Relaxed structures: amorphous Si58Mg22Na12P8 oxide

A learned potential made each cell by melting and quenching, and DFT then relaxed it at 0 K.

A cell of the glass, with its volume free (Mg8Na5O62P3Si22), relaxed in r2SCAN+rVV10:
100
Lattice="11.2638 0 0 0 11.2638 0 0 0 11.2638" pbc="T T T"
O 0.396 9.941 0.25
O 7.479 1.629 0.716
O 2.69 8.85 0.677
Si 3.963 3.808 0.805
O 4.954 2.448 0.861
Mg 0.862 3.211 0.92
Si 10.903 8.626 0.946
Si 4.574 6.586 1.135
O 4.913 5.009 1.287
O 9.373 3.205 1.576
O 9.588 9.134 1.669
O 2.686 3.656 1.752
O 0.143 4.847 1.792
O 5.754 7.429 1.762
O 3.065 6.665 1.88
Si 8.304 2.087 2.1
O 0.688 8.043 2.129
Si 2.32 8.125 2.082
Na 6.844 9.434 2.166
O 0.455 1.951 2.257
O 8.872 5.769 2.319
Si 9.909 4.561 2.365
Mg 4.13 1.41 2.621
O 8.815 0.771 2.799
Mg 7.095 6.361 2.816
Mg 1.762 5.138 2.909
Mg 10.04 10.616 2.903
O 4.828 10.9 2.899
O 7.243 2.907 3.021
O 3.019 8.93 3.262
Na 9.786 7.507 3.418
O 0.607 11.041 3.396
P 0.907 1.244 3.495
O 4.72 2.861 3.729
O 2.416 1.483 3.768
O 10.11 4.128 3.948
O 7.599 7.915 3.942
Si 4.169 9.868 3.912
Si 6.14 3.586 3.974
O 6.098 5.171 3.977
O 1.98 6.539 4.275
O 10.019 9.505 4.507
O 1.442 4.007 4.602
O 5.267 8.879 4.622
O 0.081 1.852 4.755
Mg 3.092 3.021 4.827
Si 11.207 3.535 4.999
Si 6.765 8.511 5.147
O 3.364 10.562 5.163
Na 4.61 6.23 5.391
O 6.615 3.1 5.552
Si 1.555 7.04 5.694
O 0.002 7.718 5.67
P 10.784 9.217 5.738
O 7.471 9.789 5.876
O 0.777 10.086 5.954
Na 8.818 1.835 6.209
O 4.272 3.801 6.207
O 2.558 8.225 6.205
Si 2.388 9.837 6.198
O 10.554 3.874 6.439
O 6.508 7.402 6.367
P 5.583 3.253 6.722
O 1.49 5.943 6.89
O 9.903 9.404 6.966
O 5.416 1.767 7.209
Si 8.327 9.944 7.261
Mg 10.07 5.535 7.359
O 2.698 10.46 7.626
O 8.385 0.14 7.824
O 6.157 4.028 7.85
Si 7.248 7.251 7.82
O 8.202 5.957 7.919
O 7.804 8.719 8.237
O 2.206 3.876 8.293
Si 2.187 5.481 8.292
O 3.689 6.12 8.297
O 10.631 7.004 8.419
Si 5.035 1.306 8.736
O 5.045 10.963 8.718
O 4.183 8.616 8.874
Si 3.671 10.135 8.857
O 6.109 6.806 8.955
O 3.561 1.817 9.074
Mg 7.01 4.968 9.238
Si 4.518 7.107 9.271
O 1.35 8.551 9.549
Si 2.568 2.994 9.621
O 1.392 5.979 9.622
Si 0.326 7.247 9.632
O 6.156 1.697 9.824
Na 8.265 0.501 9.985
O 2.817 10.6 10.156
O 1.325 2.542 10.466
O 3.581 3.967 10.502
O 6.86 4.003 10.837
O 4.302 6.851 10.819
Si 1.789 9.528 10.78
O 10.823 7.464 11.07
Si 6.375 2.554 11.21

A cell of the glass, with its volume free (Mg8Na5O62P3Si22), relaxed in r2SCAN+rVV10:
100
Lattice="11.0328 0 0 0 11.0328 0 0 0 11.0328" pbc="T T T"
Na 7.928 0.022 0.006
O 4.488 1.371 0.068
O 5.05 7.399 0.056
O 2.678 5.231 0.706
Mg 5.464 9.223 0.719
Si 6.954 3.961 0.984
O 1.077 2.406 1.195
O 8.55 3.789 1.215
O 6.386 2.492 1.267
Si 5.412 1.212 1.398
P 10.621 9.189 1.399
O 2.538 8.129 1.499
O 6.172 10.872 1.493
O 9.498 10.184 1.593
Mg 4.017 6.776 1.665
Mg 10.779 0.806 1.945
Mg 1.394 4.251 1.859
O 10.712 5.093 1.94
O 0.883 10.007 2.05
O 6.348 4.938 2.155
O 10.469 7.948 2.201
Si 9.47 4.272 2.472
O 5.332 8.148 2.493
Si 2.232 9.191 2.645
O 4.506 1.499 2.761
O 3.273 10.329 3.187
O 9.913 3.034 3.435
O 8.614 5.329 3.386
O 3.795 5.77 3.356
Mg 10.923 6.497 3.386
Na 4.781 3.526 3.541
Si 7.018 5.15 3.704
O 1.436 5.176 3.723
O 10.48 0.589 3.838
Si 4.12 0.452 3.957
Si 5.738 7.938 4.013
O 1.893 8.352 4.016
Na 9.348 9.618 4.133
O 6.386 6.485 4.326
P 2.797 5.303 4.407
Si 10.382 1.969 4.613
O 6.692 3.864 4.584
O 6.857 8.948 4.654
O 5.461 0.065 4.774
O 10.277 7.264 4.998
O 4.44 8.211 4.992
O 3.23 1.248 5.054
O 3.278 4.073 5.11
O 0.836 2.419 5.161
Si 2.877 8.02 5.279
O 2.662 6.408 5.565
Si 6.582 10.236 5.608
O 8.088 10.817 5.748
O 9.41 2.005 5.922
Si 1.963 1.625 5.988
Mg 7.334 3.455 6.378
O 8.289 5.164 6.548
Si 10.353 7.753 6.472
O 2.445 8.884 6.548
O 1.388 0.265 6.619
O 10.832 9.292 6.572
Si 8.596 0.894 6.906
Na 4.02 4.954 7.044
O 6.026 9.995 7.103
Si 1.248 9.793 7.178
O 7.278 1.726 7.262
O 2.441 2.496 7.322
O 8.857 7.53 7.252
O 0.317 6.985 7.528
O 0.652 4.442 7.565
Na 5.115 1.88 7.704
P 8.428 6.104 7.682
O 6.006 3.966 7.842
O 9.426 0.253 8.108
Si 1.612 3.414 8.373
Si 0.062 5.682 8.426
O 4.624 8.425 8.548
O 7.201 6.241 8.593
Si 5.458 9.842 8.615
O 9.495 5.56 8.685
O 4.342 0.068 8.764
O 1.231 9.698 8.776
Si 6.177 4.984 9.035
O 4.8 5.828 9.04
O 2.718 4.345 9.159
Mg 10.583 10.504 9.432
O 0.638 2.787 9.49
Si 4.43 7.279 9.643
O 2.781 7.054 9.791
O 0.675 5.722 9.92
O 6.396 9.831 9.895
O 2.185 0.965 10.132
Si 3.64 0.284 10.246
Si 2.266 5.532 10.232
O 6.595 4.463 10.515
Mg 1.95 8.795 10.534
Si 0.911 1.775 10.74
O 10.689 0.778 10.907
O 3.578 9.885 10.949
O 10.995 8.998 10.957

A cell of the glass, with its volume free (Mg9Na3O62P3Si22), relaxed in r2SCAN+rVV10:
99
Lattice="10.844 0 0 0 10.844 0 0 0 10.844" pbc="T T T"
O 0.717 4.583 0.001
Si 8.131 0.604 0.188
Si 3.243 3.08 0.449
Si 1.83 0.511 0.531
O 9.225 1.709 0.516
O 6.822 4.497 0.673
O 9.837 6.949 0.666
O 6.793 7.894 0.682
O 1.965 2.09 0.815
Si 1.797 5.505 0.779
O 4.658 2.601 0.935
Mg 8.58 3.577 0.996
O 4.501 9.166 1.119
O 2.984 4.487 1.293
O 7.281 0.119 1.481
Mg 5 4.94 1.847
Si 5.661 8.094 1.766
O 1.352 10.443 1.753
Si 10.2 6.094 1.959
O 1.054 6.089 2.104
O 9.666 4.612 2.174
O 4.832 6.832 2.28
Mg 5.519 1.961 2.546
O 7.369 2.829 2.481
O 9.026 9.177 2.56
Si 7.637 9.995 2.722
O 6.399 9.011 3.019
Si 1.003 10.394 3.336
O 9.843 6.809 3.417
O 4.909 3.809 3.49
O 10.622 0.567 3.633
Na 2.463 7.192 3.584
O 4.844 0.499 3.656
O 0.525 8.89 3.718
Si 9.798 8.366 3.786
Si 7.749 3.283 3.952
O 7.984 0.118 4.067
O 2.286 10.804 4.17
O 9.202 2.628 4.324
Si 9.347 1.023 4.477
Na 10.463 4.819 4.537
O 7.818 4.854 4.49
O 3.971 8.842 4.508
Si 3.849 10.52 4.564
O 6.07 6.906 4.77
O 6.64 2.547 4.926
Si 5.246 3.429 5.004
O 9.1 8.61 5.196
Si 4.906 7.856 5.439
Si 6.817 5.672 5.499
Mg 7.465 9.537 5.604
O 4.105 2.599 5.739
O 1.407 6.033 5.728
O 3.799 6.675 5.912
O 5.659 4.655 5.999
O 9.552 0.809 6.055
O 3.866 0.059 6.18
O 5.781 8.884 6.311
P 2.537 6.13 6.697
O 7.617 6.215 6.811
Si 3.982 1.491 6.897
Na 9.775 7.632 7.243
O 2.847 4.682 7.325
O 7.639 10.435 7.334
Si 8.64 0.82 7.385
O 2.622 1.983 7.658
O 7.809 2.189 7.68
O 5.243 1.485 7.932
O 2.439 7.036 7.902
Mg 6.241 9.267 8.217
Si 2.313 3.442 8.301
Si 7.026 6.776 8.251
O 5.493 7.219 8.279
O 9.787 0.719 8.573
O 0.695 3.52 8.572
Si 6.535 2.07 8.706
O 10.7 6.129 8.736
O 7.912 8.039 8.695
O 10.837 8.984 8.92
O 6.089 3.519 9.262
Mg 1.16 7.515 9.347
O 7.298 5.611 9.365
Mg 3.914 6.871 9.405
Si 10.654 4.746 9.478
Si 10.319 10.315 9.529
O 3.098 3.455 9.708
O 3.241 8.724 9.775
O 5.367 10.019 9.75
O 7.08 1.159 9.93
Mg 10.429 2.219 9.873
O 9.366 3.877 9.865
O 0.643 0.411 10.246
P 6.261 4.782 10.154
O 4.926 5.443 10.337
P 4.146 9.657 10.529
O 8.984 10.089 10.503
O 2.332 6.58 10.605
Mg 8.459 7.956 10.643
O 3.284 0.106 10.796

A cell of the glass, with its volume free (Mg8Na5O62P3Si22), relaxed in r2SCAN+rVV10:
100
Lattice="11.2273 0 0 0 11.2273 0 0 0 11.2273" pbc="T T T"
O 6.126 9.797 0.079
O 9.568 8.984 0.162
O 0.959 9.544 0.234
Mg 7.676 8.637 0.268
O 1.906 0.715 0.365
Na 7.201 0.822 0.361
Si 2.335 10.386 0.389
Si 10.65 10.071 0.518
Na 10.519 6.951 0.953
Si 1.99 2.136 1.121
Si 10.578 3.645 1.344
O 9.164 2.796 1.427
O 0.543 2.596 1.665
O 3.054 10.158 1.796
O 10.491 10.498 2.066
O 7.441 8.617 2.199
O 10.448 4.884 2.309
O 2.986 2.05 2.354
O 7.268 1.536 2.492
O 2.012 8.051 2.85
O 4.707 8.419 2.81
Si 8.623 2.319 2.912
Si 6.131 9.213 2.949
O 5.733 10.794 2.863
Si 3.241 9.096 2.979
O 10.575 7.573 3.386
Si 6.221 0.926 3.625
O 9.761 1.345 3.578
Si 10.439 11.081 3.552
Mg 8.84 8.512 3.732
O 5.078 2.089 3.811
Si 3.489 2.329 3.849
Si 0.879 7.357 3.783
O 1.33 5.818 3.913
O 8.382 3.47 4.002
O 0.764 11.103 4.028
Mg 10.058 4.577 4.24
O 3.076 3.823 4.331
O 3.137 9.929 4.376
O 9.441 10.198 4.449
O 6.712 9.003 4.462
O 2.833 1.278 4.895
Si 2.112 11.068 4.899
O 6.944 0.719 4.994
Si 1.724 4.61 4.954
O 0.384 3.771 5.143
O 1.209 8.085 5.267
O 5.505 6.809 5.457
Mg 8.651 0.375 5.723
O 8.179 7.506 5.718
Si 6.534 7.957 5.675
Mg 7.492 3.622 5.861
O 8.934 5.008 6.015
Mg 4.379 5.418 6.102
O 2.399 5.279 6.252
O 10.474 0.572 6.438
O 10.703 6.788 6.357
O 1.742 10.767 6.471
Si 9.11 6.468 6.588
P 0.513 7.91 6.627
O 8.218 2.151 6.887
O 5.96 4.37 6.896
O 6.264 8.946 6.93
O 10.899 9.178 6.885
Na 10.489 2.935 6.957
Si 0.206 10.741 7.069
O 1.446 7.603 7.733
O 7.836 10.977 7.787
O 4.179 5.721 8.146
Mg 2.309 5.903 8.092
O 8.946 6.922 8.169
Si 6.722 9.837 8.158
Na 3.066 0.116 8.343
Si 8.11 1.36 8.273
Si 5.626 5.072 8.35
O 6.587 6.486 8.42
O 10.174 4.507 8.652
O 0.403 10.901 8.676
O 3.388 2.494 8.82
O 9.611 1.484 8.91
O 5.42 10.461 8.871
P 7.749 7.168 9.119
O 7.504 8.723 9.147
O 1.415 4.46 9.225
O 7.102 1.784 9.411
O 0.821 2.033 9.482
Si 10.939 0.867 9.552
Si 2.132 2.98 9.643
O 5.933 4.222 9.646
Mg 5.222 2.412 9.677
P 11.119 4.921 9.728
Na 8.187 3.876 10.111
O 0.068 6.325 10.145
O 7.972 6.782 10.539
O 3.433 10.067 10.451
Si 5.02 10.621 10.511
O 4.956 0.937 10.891
O 10.465 0.271 10.961
O 10.728 4.019 10.971
O 2.479 3.196 11.222

A cell of the glass, with its volume free (Mg9Na5O63P3Si22), relaxed in r2SCAN+rVV10:
102
Lattice="11.5064 0 0 0 11.5064 0 0 0 11.5064" pbc="T T T"
O 5.714 1.569 0.12
Si 1.193 2.513 0.169
O 1.135 7.774 0.183
Na 8.835 10.166 0.2
O 0.352 5.44 0.43
O 1.093 0.93 0.479
O 2.564 3.19 0.629
O 1.947 10.058 0.605
Si 10.632 4.43 0.73
O 5.242 10.599 0.652
P 7.197 1.653 0.823
O 2.957 6.141 0.829
Si 2.382 0.063 0.855
O 5.25 4.862 0.865
O 11.413 3.045 1.025
Si 6.674 7.473 0.973
O 7.24 8.911 1.132
O 7.574 0.281 1.291
O 7.706 6.294 1.365
Si 4.28 5.891 1.726
O 7.118 2.703 1.865
O 5.264 7.263 1.931
O 9.695 4.771 1.985
Mg 6.428 10.293 2.23
O 2.822 0.378 2.36
Si 8.509 5.709 2.644
Na 2.008 3.659 2.909
O 3.904 5.457 3.198
O 4.59 10.112 3.154
O 9.236 6.947 3.369
O 7.49 4.916 3.604
Si 3.678 11.324 3.638
Mg 7.205 2.971 3.792
Mg 5.078 8.362 3.8
Na 1.334 6.659 4.021
O 6.861 9.267 3.97
O 4.564 1.067 4.185
Mg 5.587 5.265 4.319
O 5.546 3.401 4.69
O 7.787 1.44 4.779
O 2.861 3.081 4.82
O 0.403 4.591 4.809
Si 9.846 7.319 4.836
O 11.279 7.97 4.767
O 2.665 10.877 4.834
Si 4.303 2.446 5.035
O 5.434 6.946 5.199
Si 7.507 9.257 5.427
O 8.796 8.314 5.598
O 9.754 5.968 5.746
O 3.83 8.743 5.722
O 8.243 10.707 5.753
Si 10.82 4.797 5.991
Na 10.787 9.799 5.973
P 7.786 0.664 6.063
Mg 1.792 4.044 6.131
Si 3.053 10.126 6.239
O 9.854 3.501 6.338
Si 5.079 7.894 6.473
O 6.396 8.916 6.597
O 4.375 2.138 6.67
O 6.566 0.649 6.898
O 1.575 9.807 6.913
O 8.971 1.144 6.959
O 0.294 4.992 7.288
O 3.904 10.851 7.323
O 3.335 4.512 7.416
O 1.911 2.474 7.563
Si 9.59 2.508 7.566
Si 3.509 2.957 7.79
O 4.681 7.331 7.892
Mg 5.015 0.684 8.012
O 10.935 1.978 8.229
O 10.957 9.955 8.291
Si 1.053 10.229 8.393
Si 0.938 1.821 8.694
O 8.647 3.135 8.744
Mg 3.628 5.947 8.705
O 1.316 0.266 8.828
Mg 0.225 6.113 8.802
O 4.088 2.335 9.139
Na 6.541 9.017 9.081
O 10.637 7.519 9.251
Si 10.159 9.026 9.46
O 1.721 9.323 9.572
O 8.644 9.389 9.617
O 1.912 6.017 9.83
O 5.491 11.369 9.755
O 4.667 4.913 9.951
O 1.063 2.679 10.06
Si 8.432 3.507 10.3
O 7.167 4.46 10.513
Mg 4.055 3.207 10.892
O 9.762 4.231 10.868
Si 5.871 5.341 10.893
O 10.98 9.634 10.872
O 6.164 6.948 10.985
P 5.023 0.13 11.142
O 8.128 2.101 11.143
Si 1.035 9.228 11.059
O 3.52 0.572 11.234
Si 1.639 6.29 11.401

A cell of the glass, with its volume free (Mg8Na5O62P3Si22), relaxed in r2SCAN+rVV10:
100
Lattice="11.2076 0 0 0 11.2076 0 0 0 11.2076" pbc="T T T"
Si 8.386 9.348 0.032
O 6.975 8.518 0.062
Mg 6.293 1.068 0.311
O 5.423 10.406 0.406
Si 3.138 2.045 0.578
O 7.827 2.435 0.602
O 9.569 8.479 0.724
Si 1.605 10.832 0.803
O 8.219 10.777 0.799
P 8.982 3.236 1.11
O 10.74 6.18 1.145
O 4.514 1.5 1.182
O 10.345 2.436 1.192
Si 4.109 5.914 1.277
O 2.784 6.811 1.506
O 0.25 0.075 1.736
O 2.27 2.785 1.762
O 5.471 6.653 1.81
Si 10.363 7.603 1.829
O 2.631 10.453 2.004
Mg 4.603 10.937 2.172
O 4.022 4.617 2.274
Si 10.678 1.351 2.388
O 8.772 4.008 2.368
Si 8.076 11.093 2.421
O 0.391 8.267 2.581
O 6.582 0.312 2.703
O 9.182 0.974 2.878
Si 2.827 3.752 2.933
O 9.195 7.12 2.959
O 8.711 9.752 3.12
Si 5.656 7.022 3.347
Mg 1.983 7.172 3.33
Mg 1.155 10.019 3.329
O 1.692 4.802 3.461
O 0.263 1.986 3.64
O 6.787 8.146 3.587
Si 8.367 8.337 3.729
Mg 9.262 5.129 3.799
O 4.245 7.638 3.918
O 4.575 10.168 4.033
O 3.391 2.903 4.219
O 6.094 5.728 4.166
O 2.379 8.99 4.486
P 3.884 9.009 4.718
O 0.247 10.853 4.798
Na 5.798 0.717 4.929
O 10.689 4.622 4.992
Si 1.015 5.114 4.985
Si 0.288 1.208 5.125
O 1.164 6.689 5.056
O 8.917 8.222 5.23
O 8.096 4.606 5.307
Si 6.741 5.387 5.605
Si 2.765 2.829 5.739
O 1.778 1.546 5.836
O 1.934 4.192 5.991
Na 0.334 8.737 5.986
O 10.409 1.829 6.124
O 4.326 8.811 6.14
Mg 9.541 3.543 6.231
O 5.59 4.643 6.42
O 7.009 6.807 6.413
Si 8.302 7.738 6.644
O 3.986 2.651 6.811
O 5.855 0.046 7.098
O 6.667 2.456 7.323
Si 5.329 3.384 7.37
O 9.509 7.01 7.38
O 7.797 9.074 7.423
Mg 5.611 9.418 7.437
O 10.395 9.929 7.712
O 8.299 0.41 8.029
Na 0.087 0.807 7.958
O 9.245 4.366 7.989
O 0.409 5.622 7.957
Si 6.718 0.947 8.095
Si 10.014 5.728 8.24
Si 8.9 10.122 8.18
O 2.827 4.932 8.844
O 5.219 3.948 8.897
Si 1.453 5.693 9.219
O 5.719 9.389 9.309
Na 7.676 3.388 9.505
O 6.392 1.275 9.611
Na 11.115 8.661 9.564
O 1.635 7.174 9.73
O 8.868 9.641 9.747
Si 3.948 4.332 9.838
O 9.871 6.303 9.796
O 0.696 4.781 10.414
O 3.38 3.01 10.521
P 5.557 9.136 10.778
O 4.38 5.394 10.971
Si 10.515 5.377 10.974
O 4.427 8.2 11.067
O 1.28 9.602 11.071
O 2.111 0.923 11.184
O 9.345 4.235 11.15
Mg 2.5 8.073 11.181
